Relaxed structures from a DFT study of the Al adatom on Al-terminated C2/m CuAl(11-1)

They can include metastable forms and reference structures, such as a clean host or a free molecule. Learned potentials proposed many of the starting structures, and made any amorphous part.

The clean face (13 Al and 14 Cu atoms), relaxed in r2SCAN with the first 10 atoms held:
27
Lattice="6.3232 0 0 -1.3043 6.1904 0 0 0 23" pbc="T T F"
Cu 0.582 4.736 6.5
Al 0.105 0.126 6.562
Cu 4.647 1.706 6.624
Cu 2.614 3.221 6.562
Al 2.56 5.586 7.631
Cu 4.694 4.09 7.739
Al 0.588 2.634 7.898
Al 3.333 2.197 8.723
Cu 5.551 0.741 8.881
Al 0.056 5.436 8.989
Cu 5.591 3.1 9.957
Cu 3.349 0.094 10.105
Cu 1.294 1.59 10.078
Al 3.822 4.685 10.051
Cu 3.352 2.489 11.228
Al 1.232 3.91 11.182
Al 5.55 0.982 11.378
Al 2.095 0.526 12.191
Cu 2.97 5.245 12.346
Al 5.042 3.728 12.491
Cu 0.455 2.17 13.249
Cu 4.327 1.405 13.497
Cu 0.711 4.667 13.606
Al 2.652 3.135 13.861
Al 4.955 6.016 13.972
Cu 2.107 0.842 14.578
Al 2.605 5.553 14.999

A slab (39 Al and 42 Cu atoms), relaxed in r2SCAN with the first 30 atoms held:
81
Lattice="11.3421 6.1904 0 -7.6274 6.1904 0 0 0 23" pbc="T T F"
Cu -5.742 4.736 6.5
Cu 0.581 4.736 6.5
Cu 6.905 4.736 6.5
Al 0.105 0.126 6.562
Cu -1.677 1.706 6.624
Cu -3.709 3.221 6.562
Cu 2.614 3.221 6.562
Al -1.2 6.316 6.562
Al 5.123 6.316 6.562
Cu -2.981 7.896 6.624
Cu 3.342 7.896 6.624
Cu 1.31 9.411 6.562
Al -3.763 5.586 7.631
Al 2.561 5.586 7.631
Al 8.884 5.586 7.631
Cu -1.63 4.09 7.739
Cu 4.694 4.09 7.739
Cu 3.389 10.28 7.739
Al 0.588 2.634 7.898
Al -0.717 8.824 7.898
Al 5.607 8.824 7.898
Al 3.333 2.197 8.723
Al 2.029 8.388 8.723
Al 8.352 8.388 8.723
Cu -0.773 0.741 8.881
Cu -2.077 6.932 8.881
Cu 4.246 6.932 8.881
Al -6.267 5.436 8.989
Al 0.056 5.436 8.989
Al 6.38 5.436 8.989
Cu -0.734 3.098 9.956
Cu 5.59 3.098 9.956
Al -2.501 4.686 10.049
Al 3.823 4.686 10.049
Cu 4.285 9.289 9.956
Al 2.518 10.876 10.049
Cu 1.294 1.587 10.077
Cu -4.277 6.285 10.104
Cu 2.046 6.285 10.104
Cu 8.369 6.285 10.104
Cu -0.011 7.778 10.077
Cu 6.313 7.778 10.077
Cu -2.971 2.49 11.228
Cu 3.352 2.49 11.228
Al 1.23 3.906 11.178
Cu 2.047 8.68 11.228
Al -0.074 10.097 11.178
Al 6.249 10.097 11.178
Al -0.768 0.979 11.381
Al -2.072 7.17 11.381
Al 4.251 7.17 11.381
Al -5.533 6.717 12.194
Al 0.791 6.717 12.194
Al 7.114 6.717 12.194
Cu -3.352 5.234 12.343
Cu 2.971 5.234 12.343
Cu 9.294 5.234 12.343
Al -1.275 3.713 12.493
Al 5.049 3.713 12.493
Al 3.744 9.903 12.493
Cu 0.452 2.154 13.268
Cu -0.852 8.345 13.268
Cu 5.471 8.345 13.268
Cu -3.302 7.58 13.492
Cu 3.021 7.58 13.492
Cu 9.344 7.58 13.492
Cu -5.608 4.66 13.601
Cu 0.715 4.66 13.601
Cu 7.038 4.66 13.601
Al -3.67 3.125 13.856
Al 2.653 3.126 13.856
Al 1.349 9.316 13.856
Al -1.367 5.995 13.983
Al 4.956 5.995 13.983
Al 3.652 12.186 13.983
Cu -5.515 7.018 14.582
Cu 0.808 7.018 14.582
Cu 7.131 7.018 14.582
Al -3.715 5.54 15.008
Al 2.608 5.54 15.008
Al 8.931 5.54 15.008

A slab (40 Al and 42 Cu atoms), relaxed in r2SCAN with the first 30 atoms held:
82
Lattice="11.3421 6.1904 0 -7.6274 6.1904 0 0 0 23" pbc="T T F"
Cu -5.742 4.736 6.5
Cu 0.581 4.736 6.5
Cu 6.905 4.736 6.5
Al 0.105 0.126 6.562
Cu -1.677 1.706 6.624
Cu -3.709 3.221 6.562
Cu 2.614 3.221 6.562
Al -1.2 6.316 6.562
Al 5.123 6.316 6.562
Cu -2.981 7.896 6.624
Cu 3.342 7.896 6.624
Cu 1.31 9.411 6.562
Al -3.763 5.586 7.631
Al 2.561 5.586 7.631
Al 8.884 5.586 7.631
Cu -1.63 4.09 7.739
Cu 4.694 4.09 7.739
Cu 3.389 10.28 7.739
Al 0.588 2.634 7.898
Al -0.717 8.824 7.898
Al 5.607 8.824 7.898
Al 3.333 2.197 8.723
Al 2.029 8.388 8.723
Al 8.352 8.388 8.723
Cu -0.773 0.741 8.881
Cu -2.077 6.932 8.881
Cu 4.246 6.932 8.881
Al -6.267 5.436 8.989
Al 0.056 5.436 8.989
Al 6.38 5.436 8.989
Cu -0.724 3.098 9.95
Cu 5.591 3.096 9.962
Al -2.529 4.684 10.02
Al 3.828 4.683 10.049
Cu 4.287 9.295 9.957
Cu 1.296 1.576 10.059
Cu -4.296 6.289 10.134
Cu 2.054 6.28 10.092
Cu 8.371 6.283 10.109
Cu -0.009 7.783 10.086
Cu 6.313 7.776 10.075
Al 2.523 10.884 10.071
Cu -2.947 2.458 11.206
Cu 3.361 2.481 11.233
Al 1.258 3.88 11.18
Cu 2.041 8.663 11.238
Al -0.057 10.128 11.164
Al 6.258 10.108 11.159
Al -2.083 7.151 11.348
Al 4.25 7.165 11.38
Al -0.723 1.02 11.46
Al 0.801 6.641 12.167
Al 7.118 6.739 12.209
Al -5.615 6.807 12.24
Al -1.222 3.765 12.328
Cu -3.347 5.237 12.363
Cu 2.965 5.209 12.361
Cu 9.303 5.285 12.376
Al 5.047 3.702 12.496
Al 3.75 9.923 12.477
Cu -0.788 8.367 13.147
Cu 5.413 8.325 13.306
Cu -3.299 7.564 13.484
Cu 3.02 7.575 13.482
Cu -5.593 4.668 13.587
Cu 7.039 4.655 13.586
Cu 9.357 7.614 13.628
Cu 0.342 2.186 13.673
Al -3.745 3.065 13.685
Cu 0.665 4.639 13.707
Al 2.641 3.093 13.872
Al -1.343 6.104 13.891
Al 1.377 9.343 13.853
Al 4.949 5.97 13.985
Al 3.659 12.143 14.082
Cu 0.838 7.052 14.548
Cu -5.437 6.939 14.645
Cu 7.103 6.987 14.595
Al -1.42 3.613 15.01
Al -3.606 5.4 15.025
Al 2.616 5.537 15.014
Al 8.907 5.51 15.058

A slab (40 Al and 42 Cu atoms), relaxed in r2SCAN with the first 30 atoms held:
82
Lattice="11.3421 6.1904 0 -7.6274 6.1904 0 0 0 23" pbc="T T F"
Cu -5.742 4.736 6.5
Cu 0.581 4.736 6.5
Cu 6.905 4.736 6.5
Al 0.105 0.126 6.562
Cu -1.677 1.706 6.624
Cu -3.709 3.221 6.562
Cu 2.614 3.221 6.562
Al -1.2 6.316 6.562
Al 5.123 6.316 6.562
Cu -2.981 7.896 6.624
Cu 3.342 7.896 6.624
Cu 1.31 9.411 6.562
Al -3.763 5.586 7.631
Al 2.561 5.586 7.631
Al 8.884 5.586 7.631
Cu -1.63 4.09 7.739
Cu 4.694 4.09 7.739
Cu 3.389 10.28 7.739
Al 0.588 2.634 7.898
Al -0.717 8.824 7.898
Al 5.607 8.824 7.898
Al 3.333 2.197 8.723
Al 2.029 8.388 8.723
Al 8.352 8.388 8.723
Cu -0.773 0.741 8.881
Cu -2.077 6.932 8.881
Cu 4.246 6.932 8.881
Al -6.267 5.436 8.989
Al 0.056 5.436 8.989
Al 6.38 5.436 8.989
Cu -0.734 3.094 9.947
Cu 1.297 1.575 10.05
Cu 5.597 3.092 9.96
Al -2.539 4.674 10.008
Al 3.83 4.678 10.044
Cu 4.277 9.291 9.955
Cu -4.293 6.285 10.13
Cu 2.06 6.283 10.089
Cu 8.371 6.287 10.128
Cu -0.01 7.778 10.089
Cu 6.318 7.786 10.066
Al 2.519 10.886 10.088
Al 6.245 10.105 11.15
Cu 3.364 2.472 11.227
Al 1.268 3.882 11.158
Cu 2.046 8.648 11.236
Al -0.041 10.128 11.154
Cu -2.951 2.463 11.27
Al -0.73 1.015 11.425
Al -2.08 7.13 11.352
Al 4.27 7.163 11.39
Al 0.792 6.624 12.162
Al 7.05 6.732 12.19
Al -5.622 6.791 12.222
Al -1.195 3.799 12.319
Cu -3.365 5.215 12.338
Cu 2.968 5.206 12.351
Cu 9.295 5.327 12.422
Al 5.052 3.696 12.48
Al 3.757 9.9 12.47
Cu -0.791 8.357 13.134
Cu 5.392 8.299 13.398
Cu -3.312 7.552 13.46
Cu 3.02 7.55 13.478
Cu 0.337 2.144 13.581
Cu 7.048 4.64 13.571
Cu -5.606 4.677 13.568
Cu 0.69 4.629 13.675
Al -3.816 3.101 13.791
Al 2.636 3.087 13.843
Al 1.377 9.314 13.808
Al -1.339 6.119 13.946
Al 9.403 7.594 13.894
Al 4.945 5.932 14.001
Al 3.687 12.033 14.184
Cu 0.843 7.039 14.547
Cu 7.15 6.923 14.601
Cu -5.454 6.953 14.625
Cu -1.65 3.825 14.699
Al -3.624 5.446 15.022
Al 2.605 5.52 15.018
Al 8.89 5.339 15.208

A slab (40 Al and 42 Cu atoms), relaxed in r2SCAN with the first 30 atoms held:
82
Lattice="11.3421 6.1904 0 -7.6274 6.1904 0 0 0 23" pbc="T T F"
Cu -5.742 4.736 6.5
Cu 0.581 4.736 6.5
Cu 6.905 4.736 6.5
Al 0.105 0.126 6.562
Cu -1.677 1.706 6.624
Cu -3.709 3.221 6.562
Cu 2.614 3.221 6.562
Al -1.2 6.316 6.562
Al 5.123 6.316 6.562
Cu -2.981 7.896 6.624
Cu 3.342 7.896 6.624
Cu 1.31 9.411 6.562
Al -3.763 5.586 7.631
Al 2.561 5.586 7.631
Al 8.884 5.586 7.631
Cu -1.63 4.09 7.739
Cu 4.694 4.09 7.739
Cu 3.389 10.28 7.739
Al 0.588 2.634 7.898
Al -0.717 8.824 7.898
Al 5.607 8.824 7.898
Al 3.333 2.197 8.723
Al 2.029 8.388 8.723
Al 8.352 8.388 8.723
Cu -0.773 0.741 8.881
Cu -2.077 6.932 8.881
Cu 4.246 6.932 8.881
Al -6.267 5.436 8.989
Al 0.056 5.436 8.989
Al 6.38 5.436 8.989
Cu -0.726 3.081 9.977
Cu 5.587 3.091 9.96
Al -2.49 4.678 10.033
Cu 4.287 9.284 9.962
Cu 1.29 1.567 10.111
Al 3.849 4.695 10.062
Cu -4.26 6.28 10.073
Cu 2.061 6.306 10.096
Cu 8.357 6.274 10.097
Cu -0.015 7.783 10.088
Cu 6.321 7.779 10.091
Al 2.522 10.871 10.056
Al 1.284 4.053 10.98
Cu 2.051 8.668 11.242
Al -0.07 10.105 11.184
Al 6.253 10.08 11.194
Cu -2.963 2.507 11.253
Cu 3.294 2.503 11.275
Al -0.861 0.945 11.354
Al -2.102 7.169 11.385
Al 4.259 7.17 11.397
Al -5.372 6.547 12.201
Al 0.791 6.698 12.198
Al 7.155 6.724 12.217
Cu -3.274 5.154 12.36
Cu 2.976 5.215 12.38
Cu 9.309 5.23 12.379
Al -1.224 3.666 12.527
Al 5.06 3.692 12.486
Al 3.757 9.876 12.508
Cu 0.839 2.241 12.575
Cu -0.854 8.317 13.275
Cu 5.494 8.323 13.296
Cu -3.308 7.578 13.508
Cu 3.038 7.562 13.518
Cu 0.744 4.624 13.629
Cu 7.047 4.642 13.598
Cu 9.397 7.612 13.595
Cu -5.612 4.621 13.656
Al 1.346 9.291 13.842
Al -3.651 3.117 13.919
Al 3.677 12.209 13.937
Al -1.369 5.968 13.987
Al 4.967 5.966 13.986
Al 2.756 3.173 14.059
Cu 0.809 7.004 14.584
Cu 7.136 6.981 14.607
Cu -5.598 7.102 14.599
Al 0.022 2.476 14.88
Al 8.953 5.5 15.016
Al -3.761 5.595 14.999
Al 2.629 5.571 15.069

A slab (40 Al and 42 Cu atoms), relaxed in r2SCAN with the first 30 atoms held:
82
Lattice="11.3421 6.1904 0 -7.6274 6.1904 0 0 0 23" pbc="T T F"
Cu -5.742 4.736 6.5
Cu 0.581 4.736 6.5
Cu 6.905 4.736 6.5
Al 0.105 0.126 6.562
Cu -1.677 1.706 6.624
Cu -3.709 3.221 6.562
Cu 2.614 3.221 6.562
Al -1.2 6.316 6.562
Al 5.123 6.316 6.562
Cu -2.981 7.896 6.624
Cu 3.342 7.896 6.624
Cu 1.31 9.411 6.562
Al -3.763 5.586 7.631
Al 2.561 5.586 7.631
Al 8.884 5.586 7.631
Cu -1.63 4.09 7.739
Cu 4.694 4.09 7.739
Cu 3.389 10.28 7.739
Al 0.588 2.634 7.898
Al -0.717 8.824 7.898
Al 5.607 8.824 7.898
Al 3.333 2.197 8.723
Al 2.029 8.388 8.723
Al 8.352 8.388 8.723
Cu -0.773 0.741 8.881
Cu -2.077 6.932 8.881
Cu 4.246 6.932 8.881
Al -6.267 5.436 8.989
Al 0.056 5.436 8.989
Al 6.38 5.436 8.989
Cu -0.741 3.085 9.956
Cu 5.594 3.1 9.956
Al -2.518 4.676 10.036
Al 3.828 4.695 10.034
Cu 4.284 9.286 9.969
Cu 1.294 1.573 10.075
Cu -4.289 6.282 10.133
Cu 2.054 6.293 10.101
Cu 8.372 6.285 10.109
Cu -0.006 7.775 10.062
Cu 6.311 7.775 10.077
Al 2.526 10.88 10.056
Al 1.237 3.925 11.115
Cu -2.975 2.479 11.23
Cu 3.371 2.478 11.188
Cu 2.048 8.666 11.246
Al -0.056 10.095 11.165
Al 6.237 10.093 11.203
Al -0.731 0.993 11.432
Al -2.054 7.155 11.376
Al 4.256 7.18 11.401
Al 0.747 6.697 12.172
Al 7.097 6.712 12.196
Cu -3.346 5.21 12.342
Cu 9.298 5.224 12.346
Cu 2.959 5.255 12.347
Al -5.549 6.766 12.268
Al 5.097 3.717 12.435
Al -1.266 3.685 12.473
Al 3.738 9.899 12.519
Cu -0.868 8.321 13.316
Cu 5.451 8.341 13.317
Cu 0.346 2.16 13.515
Cu -3.297 7.542 13.463
Cu 3.015 7.54 13.542
Cu 9.304 7.551 13.5
Al 2.696 3.097 13.574
Cu 0.699 4.639 13.573
Cu 7.043 4.646 13.6
Cu -5.613 4.682 13.616
Al -3.682 3.128 13.871
Al 1.338 9.29 13.864
Al -1.383 5.962 13.979
Al 4.952 5.969 13.997
Al 3.65 12.161 14.054
Cu 0.829 6.959 14.564
Cu 7.118 7.002 14.59
Cu -5.536 7.116 14.737
Al 8.918 5.512 15.019
Al -3.742 5.559 15.02
Al 2.611 5.383 15.058
Al 1.266 3.073 15.755

A slab (40 Al and 42 Cu atoms), relaxed in r2SCAN with the first 30 atoms held:
82
Lattice="11.3421 6.1904 0 -7.6274 6.1904 0 0 0 23" pbc="T T F"
Cu -5.742 4.736 6.5
Cu 0.581 4.736 6.5
Cu 6.905 4.736 6.5
Al 0.105 0.126 6.562
Cu -1.677 1.706 6.624
Cu -3.709 3.221 6.562
Cu 2.614 3.221 6.562
Al -1.2 6.316 6.562
Al 5.123 6.316 6.562
Cu -2.981 7.896 6.624
Cu 3.342 7.896 6.624
Cu 1.31 9.411 6.562
Al -3.763 5.586 7.631
Al 2.561 5.586 7.631
Al 8.884 5.586 7.631
Cu -1.63 4.09 7.739
Cu 4.694 4.09 7.739
Cu 3.389 10.28 7.739
Al 0.588 2.634 7.898
Al -0.717 8.824 7.898
Al 5.607 8.824 7.898
Al 3.333 2.197 8.723
Al 2.029 8.388 8.723
Al 8.352 8.388 8.723
Cu -0.773 0.741 8.881
Cu -2.077 6.932 8.881
Cu 4.246 6.932 8.881
Al -6.267 5.436 8.989
Al 0.056 5.436 8.989
Al 6.38 5.436 8.989
Cu -0.738 3.092 9.965
Cu 5.58 3.098 9.965
Al -2.497 4.689 10.045
Al 3.816 4.685 10.048
Cu 6.332 7.775 10.048
Cu 4.289 9.291 9.955
Al 2.501 10.877 10.039
Cu 1.29 1.583 10.073
Cu -4.272 6.291 10.1
Cu 2.054 6.294 10.149
Cu 8.359 6.289 10.134
Cu -0.019 7.777 10.058
Cu -2.97 2.498 11.233
Cu 3.354 2.477 11.229
Al 1.23 3.902 11.184
Cu 2.029 8.689 11.199
Al -0.089 10.106 11.181
Al 6.254 10.088 11.163
Al -0.779 0.971 11.384
Al -2.054 7.174 11.408
Al 4.357 7.166 11.376
Al -5.549 6.712 12.188
Al 0.71 6.721 12.192
Cu -3.358 5.217 12.337
Al 7.054 6.804 12.252
Cu 2.985 5.22 12.386
Cu 9.29 5.212 12.358
Al -1.284 3.71 12.513
Al 5.057 3.679 12.506
Al 3.77 9.879 12.451
Cu 2.913 7.551 13.237
Cu 0.411 2.128 13.291
Cu -0.869 8.337 13.398
Cu -3.302 7.544 13.504
Cu 9.303 7.556 13.49
Cu 0.717 4.647 13.609
Cu -5.621 4.654 13.584
Cu 7.033 4.67 13.595
Cu 5.254 8.347 13.735
Al -3.755 3.071 13.806
Al 2.625 3.063 13.795
Al 1.349 9.322 13.871
Al -1.347 5.987 14.039
Al 3.629 12.158 13.977
Al 4.911 5.917 14.058
Cu -5.528 6.981 14.579
Cu 0.897 6.997 14.617
Cu 7.09 6.982 14.661
Al -3.717 5.494 14.989
Al 8.92 5.522 15.038
Al 2.585 5.365 15.129
Al 3.516 7.823 15.578
